Relaxed structures from a DFT study of the reaction CH3* + H* → CH4(g) (recombinative desorption) at two neighbouring atoms of a step's edge (Si-CH3 and Si-H) on otherwise H-covered Si(001)-2×1 with unrebonded SB steps

They can include metastable forms and reference structures, such as a clean host or a free molecule. Learned potentials proposed many of the starting structures, and made any amorphous part.

A slab (H98Si204), relaxed in r2SCAN+rVV10 with the first 128 atoms held:
302
Lattice="15.3748 0 0 0 30.7495 0 0 0 25" pbc="T T F"
H 1.922 0.789 6
H 5.766 0.789 6
H 9.609 0.789 6
H 13.453 0.789 6
H 1.922 3.055 6
H 5.766 3.055 6
H 9.609 3.055 6
H 13.453 3.055 6
H 1.922 4.633 6
H 5.766 4.633 6
H 9.609 4.633 6
H 13.453 4.633 6
H 1.922 6.899 6
H 5.766 6.899 6
H 9.609 6.899 6
H 13.453 6.899 6
H 1.922 8.476 6
H 5.766 8.476 6
H 9.609 8.476 6
H 13.453 8.476 6
H 1.922 10.742 6
H 5.766 10.742 6
H 9.609 10.742 6
H 13.453 10.742 6
H 1.922 12.32 6
H 5.766 12.32 6
H 9.609 12.32 6
H 13.453 12.32 6
H 1.922 14.586 6
H 5.766 14.586 6
H 9.609 14.586 6
H 13.453 14.586 6
H 1.922 16.164 6
H 5.766 16.164 6
H 9.609 16.164 6
H 13.453 16.164 6
H 1.922 18.43 6
H 5.766 18.43 6
H 9.609 18.43 6
H 13.453 18.43 6
H 1.922 20.007 6
H 5.766 20.007 6
H 9.609 20.007 6
H 13.453 20.007 6
H 1.922 22.273 6
H 5.766 22.273 6
H 9.609 22.273 6
H 13.453 22.273 6
H 1.922 23.851 6
H 5.766 23.851 6
H 9.609 23.851 6
H 13.453 23.851 6
H 1.922 26.117 6
H 5.766 26.117 6
H 9.609 26.117 6
H 13.453 26.117 6
H 1.922 27.695 6
H 5.766 27.695 6
H 9.609 27.695 6
H 13.453 27.695 6
H 1.922 29.961 6
H 5.766 29.961 6
H 9.609 29.961 6
H 13.453 29.961 6
Si 1.922 1.922 6.968
Si 5.766 1.922 6.968
Si 9.609 1.922 6.968
Si 13.453 1.922 6.968
Si 1.922 5.766 6.968
Si 5.766 5.766 6.968
Si 9.609 5.766 6.968
Si 13.453 5.766 6.968
Si 1.922 9.609 6.968
Si 5.766 9.609 6.968
Si 9.609 9.609 6.968
Si 13.453 9.609 6.968
Si 1.922 13.453 6.968
Si 5.766 13.453 6.968
Si 9.609 13.453 6.968
Si 13.453 13.453 6.968
Si 1.922 17.297 6.968
Si 5.766 17.297 6.968
Si 9.609 17.297 6.968
Si 13.453 17.297 6.968
Si 1.922 21.14 6.968
Si 5.766 21.14 6.968
Si 9.609 21.14 6.968
Si 13.453 21.14 6.968
Si 1.922 24.984 6.968
Si 5.766 24.984 6.968
Si 9.609 24.984 6.968
Si 13.453 24.984 6.968
Si 1.922 28.828 6.968
Si 5.766 28.828 6.968
Si 9.609 28.828 6.968
Si 13.453 28.828 6.968
Si 0 1.922 8.327
Si 3.844 1.922 8.327
Si 7.687 1.922 8.327
Si 11.531 1.922 8.327
Si 0 5.766 8.327
Si 3.844 5.766 8.327
Si 7.687 5.766 8.327
Si 11.531 5.766 8.327
Si 0 9.609 8.327
Si 3.844 9.609 8.327
Si 7.687 9.609 8.327
Si 11.531 9.609 8.327
Si 0 13.453 8.327
Si 3.844 13.453 8.327
Si 7.687 13.453 8.327
Si 11.531 13.453 8.327
Si 0 17.297 8.327
Si 3.844 17.297 8.327
Si 7.687 17.297 8.327
Si 11.531 17.297 8.327
Si 0 21.14 8.327
Si 3.844 21.14 8.327
Si 7.687 21.14 8.327
Si 11.531 21.14 8.327
Si 0 24.984 8.327
Si 3.844 24.984 8.327
Si 7.687 24.984 8.327
Si 11.531 24.984 8.327
Si 0 28.828 8.327
Si 3.844 28.828 8.327
Si 7.687 28.828 8.327
Si 11.531 28.828 8.327
Si 0 0.002 9.624
Si 3.844 0.002 9.624
Si 7.688 0.002 9.624
Si 11.531 0.002 9.624
Si 0 7.686 9.624
Si 3.844 7.686 9.624
Si 7.688 7.686 9.624
Si 11.531 7.685 9.624
Si 0 3.844 9.746
Si 3.843 3.844 9.746
Si 7.688 3.844 9.746
Si 11.53 3.844 9.746
Si 3.861 11.514 9.715
Si 7.671 11.514 9.714
Si 11.547 11.514 9.714
Si 15.358 11.514 9.715
Si 3.862 15.372 9.685
Si 7.664 15.37 9.686
Si 11.554 15.37 9.687
Si 15.356 15.372 9.685
Si 3.878 19.218 9.683
Si 7.654 19.217 9.684
Si 11.564 19.217 9.684
Si 15.34 19.218 9.683
Si 3.864 23.065 9.686
Si 7.667 23.065 9.686
Si 11.551 23.065 9.686
Si 15.355 23.065 9.686
Si 3.861 26.923 9.714
Si 7.67 26.923 9.714
Si 11.548 26.923 9.714
Si 15.358 26.923 9.714
Si 1.922 0.021 10.932
Si 5.766 0.006 10.932
Si 9.609 0.021 10.932
Si 13.453 0.006 10.932
Si 1.922 7.667 10.932
Si 5.766 7.68 10.932
Si 9.609 7.666 10.932
Si 13.453 7.68 10.932
Si 1.922 15.328 10.993
Si 9.609 15.324 10.989
Si 1.922 19.218 10.953
Si 9.609 19.212 10.957
Si 1.922 23.109 10.995
Si 9.609 23.108 10.994
Si 1.922 11.444 11.053
Si 9.609 11.441 11.051
Si 5.766 11.515 11.139
Si 13.452 11.515 11.139
Si 5.764 15.384 11.1
Si 13.455 15.384 11.1
Si 5.766 19.215 11.127
Si 13.452 19.215 11.127
Si 5.765 23.05 11.1
Si 13.453 23.05 11.1
Si 5.765 26.919 11.14
Si 13.453 26.919 11.14
Si 1.922 26.994 11.052
Si 9.609 26.993 11.052
Si 1.922 3.844 11.153
Si 5.766 3.844 11.152
Si 9.609 3.845 11.155
Si 13.452 3.844 11.152
Si 1.922 13.384 12.334
Si 9.608 13.375 12.339
Si 1.922 17.286 12.268
Si 9.609 17.275 12.272
Si 1.922 21.15 12.268
Si 9.609 21.148 12.267
Si 1.922 25.054 12.334
Si 9.609 25.053 12.333
Si 1.922 1.831 12.416
Si 5.766 1.825 12.411
Si 9.609 1.831 12.416
Si 13.453 1.825 12.411
Si 1.922 5.856 12.416
Si 5.766 5.863 12.413
Si 9.609 5.858 12.419
Si 13.452 5.863 12.413
Si 1.922 9.488 12.399
Si 5.765 9.501 12.407
Si 9.609 9.488 12.397
Si 13.453 9.501 12.406
Si 1.922 28.949 12.399
Si 5.766 28.934 12.407
Si 9.609 28.949 12.399
Si 13.453 28.934 12.407
Si 5.762 13.473 12.5
Si 13.456 13.473 12.5
Si 5.767 17.29 12.526
Si 13.452 17.29 12.526
Si 5.766 21.141 12.522
Si 13.453 21.141 12.522
Si 5.765 24.955 12.496
Si 13.453 24.955 12.496
Si -0.001 1.21 13.629
Si 3.845 1.21 13.629
Si 7.687 1.21 13.629
Si 11.532 1.21 13.629
Si -0.001 6.477 13.629
Si 3.844 6.477 13.629
Si 7.687 6.482 13.631
Si 11.532 6.482 13.631
Si 0 8.889 13.623
Si 3.843 8.889 13.623
Si 7.688 8.896 13.624
Si 11.53 8.896 13.624
Si 0 29.548 13.624
Si 3.843 29.548 13.624
Si 7.688 29.548 13.624
Si 11.531 29.548 13.624
Si 7.759 13.524 13.74
Si 11.459 13.527 13.738
Si 0.074 13.478 13.772
Si 3.77 13.478 13.772
Si 0.111 17.297 13.762
Si 3.732 17.297 13.762
Si 7.799 17.297 13.765
Si 11.419 17.297 13.766
Si 0.111 21.139 13.761
Si 3.733 21.139 13.761
Si 7.798 21.142 13.76
Si 11.42 21.142 13.76
Si 0.071 24.956 13.768
Si 3.773 24.956 13.768
Si 7.759 24.958 13.768
Si 11.46 24.958 13.768
H 0.096 12.261 14.643
H 3.748 12.261 14.643
H 0.087 26.173 14.64
H 3.756 26.173 14.64
H 7.775 26.177 14.637
H 11.443 26.177 14.637
H 3.847 1.738 15.025
H 7.684 1.738 15.025
H 11.534 1.738 15.025
H 15.371 1.738 15.025
H 3.846 5.949 15.025
H 15.372 5.949 15.025
H 7.684 5.954 15.027
H 11.535 5.954 15.027
H 0.007 9.419 15.019
H 3.836 9.419 15.019
H 7.696 9.431 15.017
H 11.523 9.431 15.017
Si 0.716 15.387 14.998
Si 3.127 15.387 14.998
Si 8.406 15.384 15.01
Si 10.811 15.384 15.01
Si 0.718 19.218 14.979
Si 3.125 19.218 14.979
Si 8.406 19.222 14.98
Si 10.812 19.223 14.98
Si 0.716 23.049 14.996
Si 3.128 23.049 14.996
Si 8.404 23.052 14.996
Si 10.815 23.052 14.996
H 0.008 29.018 15.019
H 3.836 29.018 15.019
H 7.695 29.018 15.019
H 11.523 29.018 15.019
H 0.179 15.407 16.391
H 3.664 15.406 16.391
H 7.86 15.411 16.398
H 11.358 15.409 16.398
H 0.181 19.218 16.373
H 3.662 19.219 16.373
H 7.868 19.223 16.373
H 11.35 19.223 16.373
H 0.18 23.031 16.389
H 3.664 23.03 16.389
H 7.867 23.031 16.388
H 11.351 23.031 16.388

A slab (CH104Si204), relaxed in r2SCAN+rVV10 with the first 128 atoms held:
309
Lattice="15.3748 0 0 0 30.7495 0 0 0 25" pbc="T T F"
H 1.922 0.789 6
H 5.766 0.789 6
H 9.609 0.789 6
H 13.453 0.789 6
H 1.922 3.055 6
H 5.766 3.055 6
H 9.609 3.055 6
H 13.453 3.055 6
H 1.922 4.633 6
H 5.766 4.633 6
H 9.609 4.633 6
H 13.453 4.633 6
H 1.922 6.899 6
H 5.766 6.899 6
H 9.609 6.899 6
H 13.453 6.899 6
H 1.922 8.476 6
H 5.766 8.476 6
H 9.609 8.476 6
H 13.453 8.476 6
H 1.922 10.742 6
H 5.766 10.742 6
H 9.609 10.742 6
H 13.453 10.742 6
H 1.922 12.32 6
H 5.766 12.32 6
H 9.609 12.32 6
H 13.453 12.32 6
H 1.922 14.586 6
H 5.766 14.586 6
H 9.609 14.586 6
H 13.453 14.586 6
H 1.922 16.164 6
H 5.766 16.164 6
H 9.609 16.164 6
H 13.453 16.164 6
H 1.922 18.43 6
H 5.766 18.43 6
H 9.609 18.43 6
H 13.453 18.43 6
H 1.922 20.007 6
H 5.766 20.007 6
H 9.609 20.007 6
H 13.453 20.007 6
H 1.922 22.273 6
H 5.766 22.273 6
H 9.609 22.273 6
H 13.453 22.273 6
H 1.922 23.851 6
H 5.766 23.851 6
H 9.609 23.851 6
H 13.453 23.851 6
H 1.922 26.117 6
H 5.766 26.117 6
H 9.609 26.117 6
H 13.453 26.117 6
H 1.922 27.695 6
H 5.766 27.695 6
H 9.609 27.695 6
H 13.453 27.695 6
H 1.922 29.961 6
H 5.766 29.961 6
H 9.609 29.961 6
H 13.453 29.961 6
Si 1.922 1.922 6.968
Si 5.766 1.922 6.968
Si 9.609 1.922 6.968
Si 13.453 1.922 6.968
Si 1.922 5.766 6.968
Si 5.766 5.766 6.968
Si 9.609 5.766 6.968
Si 13.453 5.766 6.968
Si 1.922 9.609 6.968
Si 5.766 9.609 6.968
Si 9.609 9.609 6.968
Si 13.453 9.609 6.968
Si 1.922 13.453 6.968
Si 5.766 13.453 6.968
Si 9.609 13.453 6.968
Si 13.453 13.453 6.968
Si 1.922 17.297 6.968
Si 5.766 17.297 6.968
Si 9.609 17.297 6.968
Si 13.453 17.297 6.968
Si 1.922 21.14 6.968
Si 5.766 21.14 6.968
Si 9.609 21.14 6.968
Si 13.453 21.14 6.968
Si 1.922 24.984 6.968
Si 5.766 24.984 6.968
Si 9.609 24.984 6.968
Si 13.453 24.984 6.968
Si 1.922 28.828 6.968
Si 5.766 28.828 6.968
Si 9.609 28.828 6.968
Si 13.453 28.828 6.968
Si 0 1.922 8.327
Si 3.844 1.922 8.327
Si 7.687 1.922 8.327
Si 11.531 1.922 8.327
Si 0 5.766 8.327
Si 3.844 5.766 8.327
Si 7.687 5.766 8.327
Si 11.531 5.766 8.327
Si 0 9.609 8.327
Si 3.844 9.609 8.327
Si 7.687 9.609 8.327
Si 11.531 9.609 8.327
Si 0 13.453 8.327
Si 3.844 13.453 8.327
Si 7.687 13.453 8.327
Si 11.531 13.453 8.327
Si 0 17.297 8.327
Si 3.844 17.297 8.327
Si 7.687 17.297 8.327
Si 11.531 17.297 8.327
Si 0 21.14 8.327
Si 3.844 21.14 8.327
Si 7.687 21.14 8.327
Si 11.531 21.14 8.327
Si 0 24.984 8.327
Si 3.844 24.984 8.327
Si 7.687 24.984 8.327
Si 11.531 24.984 8.327
Si 0 28.828 8.327
Si 3.844 28.828 8.327
Si 7.687 28.828 8.327
Si 11.531 28.828 8.327
Si 0 0.002 9.624
Si 3.844 0.002 9.624
Si 7.688 0.002 9.624
Si 11.531 0.002 9.624
Si 0 7.686 9.624
Si 3.844 7.686 9.624
Si 7.688 7.686 9.625
Si 11.531 7.686 9.625
Si 0.001 3.844 9.745
Si 3.843 3.844 9.745
Si 7.688 3.844 9.745
Si 11.53 3.844 9.746
Si 3.86 11.513 9.714
Si 7.67 11.513 9.714
Si 11.548 11.514 9.714
Si 15.358 11.513 9.714
Si 3.863 15.372 9.686
Si 7.667 15.371 9.686
Si 11.552 15.371 9.686
Si 15.355 15.372 9.686
Si 3.878 19.218 9.682
Si 7.654 19.218 9.682
Si 11.565 19.218 9.682
Si 15.341 19.218 9.682
Si 3.864 23.065 9.687
Si 7.667 23.065 9.687
Si 11.551 23.065 9.687
Si 15.355 23.065 9.687
Si 3.861 26.923 9.714
Si 7.67 26.923 9.715
Si 11.548 26.923 9.715
Si 15.358 26.923 9.714
Si 1.922 0.021 10.932
Si 5.766 0.007 10.932
Si 9.609 0.021 10.932
Si 13.453 0.006 10.932
Si 1.922 7.667 10.932
Si 5.766 7.681 10.933
Si 9.609 7.667 10.933
Si 13.453 7.681 10.933
Si 1.922 15.328 10.994
Si 9.61 15.328 10.993
Si 1.922 19.218 10.953
Si 9.609 19.217 10.953
Si 1.922 23.109 10.994
Si 9.609 23.109 10.995
Si 1.922 11.443 11.052
Si 9.609 11.443 11.052
Si 5.765 11.518 11.139
Si 13.453 11.518 11.14
Si 5.765 15.387 11.098
Si 13.454 15.387 11.098
Si 5.766 19.218 11.125
Si 13.453 19.218 11.125
Si 5.766 23.051 11.1
Si 13.453 23.051 11.1
Si 5.766 26.919 11.14
Si 13.453 26.919 11.14
Si 1.922 26.994 11.052
Si 9.609 26.993 11.053
Si 1.922 3.844 11.153
Si 5.766 3.844 11.151
Si 9.609 3.844 11.154
Si 13.453 3.844 11.151
Si 1.922 13.383 12.334
Si 9.609 13.383 12.334
Si 1.922 17.286 12.268
Si 9.61 17.285 12.267
Si 1.922 21.15 12.268
Si 9.609 21.149 12.268
Si 1.922 25.054 12.334
Si 9.609 25.054 12.335
Si 1.922 1.831 12.416
Si 5.766 1.826 12.411
Si 9.609 1.831 12.416
Si 13.453 1.826 12.411
Si 1.922 5.856 12.416
Si 5.766 5.862 12.412
Si 9.609 5.857 12.417
Si 13.453 5.862 12.411
Si 1.922 9.487 12.399
Si 5.766 9.503 12.408
Si 9.609 9.488 12.4
Si 13.453 9.503 12.408
Si 1.922 28.949 12.399
Si 5.766 28.935 12.408
Si 9.609 28.949 12.399
Si 13.453 28.935 12.407
Si 5.765 13.483 12.492
Si 13.455 13.483 12.493
Si 5.766 17.294 12.521
Si 13.452 17.293 12.522
Si 5.766 21.142 12.522
Si 13.453 21.142 12.522
Si 5.766 24.955 12.496
Si 13.453 24.955 12.496
Si -0.001 1.21 13.628
Si 3.845 1.21 13.629
Si 7.687 1.21 13.629
Si 11.532 1.21 13.629
Si -0.001 6.477 13.628
Si 3.844 6.477 13.628
Si 7.687 6.478 13.63
Si 11.532 6.478 13.629
Si 0.001 8.889 13.624
Si 3.843 8.889 13.624
Si 7.688 8.891 13.625
Si 11.531 8.89 13.625
Si 0 29.548 13.624
Si 3.843 29.548 13.624
Si 7.688 29.548 13.624
Si 11.531 29.548 13.624
Si 0.071 13.48 13.768
Si 3.773 13.48 13.766
Si 7.755 13.477 13.766
Si 11.463 13.479 13.766
Si 0.111 17.297 13.761
Si 3.734 17.297 13.761
Si 7.799 17.292 13.76
Si 11.42 17.292 13.762
Si 0.111 21.139 13.761
Si 3.733 21.139 13.761
Si 7.798 21.136 13.761
Si 11.42 21.137 13.761
Si 0.071 24.957 13.769
Si 3.773 24.956 13.769
Si 7.758 24.955 13.769
Si 11.46 24.955 13.769
H 0.087 12.262 14.638
H 3.759 12.263 14.637
H 7.764 12.251 14.623
H 11.455 12.254 14.626
H 0.088 26.174 14.64
H 3.756 26.173 14.64
H 7.775 26.171 14.641
H 11.444 26.172 14.641
H 3.847 1.739 15.025
H 7.684 1.738 15.025
H 11.535 1.738 15.025
H 15.372 1.738 15.025
H 3.846 5.948 15.025
H 7.684 5.949 15.026
H 11.536 5.949 15.025
H 15.372 5.949 15.025
H 0.008 9.418 15.019
H 3.835 9.418 15.019
H 7.696 9.423 15.02
H 11.524 9.42 15.02
Si 0.717 15.387 14.997
Si 3.129 15.386 14.996
Si 8.401 15.382 14.999
Si 10.813 15.383 15
Si 0.719 19.218 14.979
Si 3.126 19.218 14.979
Si 8.405 19.214 14.978
Si 10.813 19.215 14.978
Si 0.716 23.049 14.996
Si 3.128 23.049 14.996
Si 8.404 23.047 14.996
Si 10.815 23.047 14.996
H 0.008 29.019 15.019
H 3.836 29.019 15.019
H 7.695 29.019 15.019
H 11.523 29.019 15.019
H 0.18 15.405 16.389
H 3.667 15.403 16.388
H 7.859 15.411 16.389
H 11.353 15.407 16.391
H 0.182 19.218 16.372
H 3.663 19.218 16.372
H 7.869 19.213 16.371
H 11.349 19.215 16.372
H 0.18 23.031 16.389
H 3.664 23.031 16.389
H 7.868 23.029 16.389
H 11.351 23.03 16.389
H 9.88 12.453 16.591
H 8.239 12.55 17.264
C 9.299 12.563 17.505
H 9.551 13.506 17.987
H 9.53 11.738 18.176

A slab (CH102Si204), relaxed in r2SCAN+rVV10 with the first 128 atoms held:
307
Lattice="15.3748 0 0 0 30.7495 0 0 0 25" pbc="T T F"
H 1.922 0.789 6
H 5.766 0.789 6
H 9.609 0.789 6
H 13.453 0.789 6
H 1.922 3.055 6
H 5.766 3.055 6
H 9.609 3.055 6
H 13.453 3.055 6
H 1.922 4.633 6
H 5.766 4.633 6
H 9.609 4.633 6
H 13.453 4.633 6
H 1.922 6.899 6
H 5.766 6.899 6
H 9.609 6.899 6
H 13.453 6.899 6
H 1.922 8.476 6
H 5.766 8.476 6
H 9.609 8.476 6
H 13.453 8.476 6
H 1.922 10.742 6
H 5.766 10.742 6
H 9.609 10.742 6
H 13.453 10.742 6
H 1.922 12.32 6
H 5.766 12.32 6
H 9.609 12.32 6
H 13.453 12.32 6
H 1.922 14.586 6
H 5.766 14.586 6
H 9.609 14.586 6
H 13.453 14.586 6
H 1.922 16.164 6
H 5.766 16.164 6
H 9.609 16.164 6
H 13.453 16.164 6
H 1.922 18.43 6
H 5.766 18.43 6
H 9.609 18.43 6
H 13.453 18.43 6
H 1.922 20.007 6
H 5.766 20.007 6
H 9.609 20.007 6
H 13.453 20.007 6
H 1.922 22.273 6
H 5.766 22.273 6
H 9.609 22.273 6
H 13.453 22.273 6
H 1.922 23.851 6
H 5.766 23.851 6
H 9.609 23.851 6
H 13.453 23.851 6
H 1.922 26.117 6
H 5.766 26.117 6
H 9.609 26.117 6
H 13.453 26.117 6
H 1.922 27.695 6
H 5.766 27.695 6
H 9.609 27.695 6
H 13.453 27.695 6
H 1.922 29.961 6
H 5.766 29.961 6
H 9.609 29.961 6
H 13.453 29.961 6
Si 1.922 1.922 6.968
Si 5.766 1.922 6.968
Si 9.609 1.922 6.968
Si 13.453 1.922 6.968
Si 1.922 5.766 6.968
Si 5.766 5.766 6.968
Si 9.609 5.766 6.968
Si 13.453 5.766 6.968
Si 1.922 9.609 6.968
Si 5.766 9.609 6.968
Si 9.609 9.609 6.968
Si 13.453 9.609 6.968
Si 1.922 13.453 6.968
Si 5.766 13.453 6.968
Si 9.609 13.453 6.968
Si 13.453 13.453 6.968
Si 1.922 17.297 6.968
Si 5.766 17.297 6.968
Si 9.609 17.297 6.968
Si 13.453 17.297 6.968
Si 1.922 21.14 6.968
Si 5.766 21.14 6.968
Si 9.609 21.14 6.968
Si 13.453 21.14 6.968
Si 1.922 24.984 6.968
Si 5.766 24.984 6.968
Si 9.609 24.984 6.968
Si 13.453 24.984 6.968
Si 1.922 28.828 6.968
Si 5.766 28.828 6.968
Si 9.609 28.828 6.968
Si 13.453 28.828 6.968
Si 0 1.922 8.327
Si 3.844 1.922 8.327
Si 7.687 1.922 8.327
Si 11.531 1.922 8.327
Si 0 5.766 8.327
Si 3.844 5.766 8.327
Si 7.687 5.766 8.327
Si 11.531 5.766 8.327
Si 0 9.609 8.327
Si 3.844 9.609 8.327
Si 7.687 9.609 8.327
Si 11.531 9.609 8.327
Si 0 13.453 8.327
Si 3.844 13.453 8.327
Si 7.687 13.453 8.327
Si 11.531 13.453 8.327
Si 0 17.297 8.327
Si 3.844 17.297 8.327
Si 7.687 17.297 8.327
Si 11.531 17.297 8.327
Si 0 21.14 8.327
Si 3.844 21.14 8.327
Si 7.687 21.14 8.327
Si 11.531 21.14 8.327
Si 0 24.984 8.327
Si 3.844 24.984 8.327
Si 7.687 24.984 8.327
Si 11.531 24.984 8.327
Si 0 28.828 8.327
Si 3.844 28.828 8.327
Si 7.687 28.828 8.327
Si 11.531 28.828 8.327
Si 0 0.002 9.624
Si 3.844 0.002 9.624
Si 7.688 0.002 9.624
Si 11.531 0.002 9.624
Si 0 7.686 9.624
Si 3.843 7.686 9.624
Si 7.688 7.686 9.625
Si 11.53 7.686 9.625
Si 0 3.844 9.746
Si 3.843 3.844 9.746
Si 7.688 3.844 9.746
Si 11.53 3.844 9.746
Si 3.861 11.514 9.714
Si 7.671 11.514 9.714
Si 11.547 11.514 9.714
Si 15.358 11.514 9.714
Si 3.862 15.373 9.684
Si 7.665 15.37 9.687
Si 11.554 15.371 9.687
Si 15.357 15.372 9.684
Si 3.878 19.218 9.683
Si 7.654 19.217 9.684
Si 11.564 19.217 9.684
Si 15.34 19.218 9.683
Si 3.864 23.065 9.686
Si 7.667 23.065 9.686
Si 11.551 23.065 9.686
Si 15.355 23.065 9.686
Si 3.861 26.923 9.714
Si 7.67 26.923 9.714
Si 11.548 26.923 9.714
Si 15.358 26.923 9.714
Si 1.922 0.021 10.932
Si 5.766 0.006 10.932
Si 9.609 0.021 10.932
Si 13.453 0.006 10.932
Si 1.922 7.667 10.932
Si 5.765 7.68 10.932
Si 9.609 7.667 10.934
Si 13.453 7.68 10.932
Si 1.922 15.328 10.994
Si 9.61 15.323 10.992
Si 1.922 19.218 10.954
Si 9.609 19.212 10.958
Si 1.922 23.109 10.995
Si 9.609 23.107 10.994
Si 1.922 11.443 11.053
Si 9.609 11.44 11.052
Si 5.765 11.516 11.139
Si 13.453 11.515 11.138
Si 5.762 15.386 11.098
Si 13.456 15.386 11.098
Si 5.766 19.215 11.127
Si 13.452 19.216 11.127
Si 5.765 23.05 11.1
Si 13.453 23.05 11.1
Si 5.765 26.919 11.14
Si 13.453 26.919 11.14
Si 1.922 26.994 11.052
Si 9.609 26.993 11.052
Si 1.922 3.844 11.154
Si 5.766 3.844 11.152
Si 9.609 3.844 11.155
Si 13.452 3.844 11.152
Si 1.922 13.384 12.334
Si 9.608 13.371 12.342
Si 1.922 17.286 12.268
Si 9.609 17.275 12.274
Si 1.922 21.15 12.268
Si 9.609 21.148 12.268
Si 1.922 25.054 12.334
Si 9.609 25.053 12.333
Si 1.922 1.831 12.416
Si 5.766 1.825 12.411
Si 9.609 1.831 12.416
Si 13.453 1.825 12.411
Si 1.922 5.857 12.417
Si 5.766 5.862 12.412
Si 9.609 5.857 12.419
Si 13.452 5.863 12.413
Si 1.922 9.488 12.4
Si 5.765 9.502 12.406
Si 9.608 9.488 12.401
Si 13.454 9.502 12.406
Si 1.922 28.949 12.399
Si 5.765 28.934 12.407
Si 9.609 28.949 12.399
Si 13.453 28.934 12.407
Si 5.76 13.476 12.495
Si 13.459 13.475 12.495
Si 5.767 17.29 12.526
Si 13.452 17.29 12.526
Si 5.766 21.141 12.522
Si 13.453 21.141 12.522
Si 5.765 24.955 12.496
Si 13.453 24.955 12.496
Si -0.001 1.21 13.629
Si 3.845 1.21 13.628
Si 7.687 1.21 13.629
Si 11.532 1.21 13.629
Si -0.001 6.478 13.629
Si 3.845 6.478 13.629
Si 7.686 6.48 13.63
Si 11.532 6.482 13.631
Si 0 8.889 13.624
Si 3.844 8.89 13.624
Si 7.686 8.894 13.626
Si 11.532 8.896 13.625
Si 0 29.548 13.624
Si 3.843 29.548 13.624
Si 7.688 29.548 13.624
Si 11.531 29.548 13.624
Si 7.752 13.524 13.735
Si 11.465 13.527 13.733
Si 0.074 13.479 13.771
Si 3.77 13.479 13.771
Si 0.111 17.297 13.762
Si 3.733 17.297 13.762
Si 7.799 17.295 13.769
Si 11.42 17.297 13.767
Si 0.111 21.139 13.761
Si 3.733 21.139 13.761
Si 7.798 21.141 13.761
Si 11.42 21.141 13.761
Si 0.071 24.956 13.768
Si 3.773 24.956 13.768
Si 7.758 24.958 13.768
Si 11.46 24.958 13.768
H 0.094 12.261 14.641
H 3.751 12.261 14.642
H 0.087 26.173 14.64
H 3.756 26.173 14.64
H 7.775 26.176 14.638
H 11.443 26.176 14.638
H 3.847 1.738 15.025
H 7.684 1.738 15.025
H 11.534 1.738 15.025
H 15.371 1.738 15.025
H 15.372 5.95 15.026
H 3.847 5.95 15.026
H 7.683 5.953 15.027
H 11.535 5.954 15.028
H 0.007 9.419 15.019
H 3.841 9.421 15.019
H 7.687 9.424 15.021
H 11.527 9.43 15.019
Si 0.716 15.387 14.998
Si 3.128 15.387 14.998
Si 8.404 15.379 15.008
Si 10.812 15.381 15.006
Si 0.718 19.218 14.98
Si 3.126 19.218 14.98
Si 8.406 19.222 14.981
Si 10.812 19.222 14.981
Si 0.716 23.049 14.996
Si 3.128 23.049 14.996
Si 8.404 23.052 14.996
Si 10.815 23.051 14.996
H 0.008 29.018 15.019
H 3.836 29.018 15.019
H 7.695 29.018 15.019
H 11.523 29.018 15.019
H 9.476 11.396 15.582
H 0.179 15.405 16.391
H 3.664 15.405 16.391
H 7.864 15.4 16.399
H 11.355 15.402 16.397
H 0.182 19.219 16.373
H 3.662 19.219 16.373
H 7.869 19.224 16.374
H 11.35 19.223 16.374
H 0.18 23.031 16.389
H 3.664 23.031 16.389
H 7.867 23.032 16.389
H 11.351 23.032 16.389
C 9.471 11.664 16.638
H 9.993 12.611 16.774
H 8.443 11.762 16.98
H 9.977 10.888 17.209
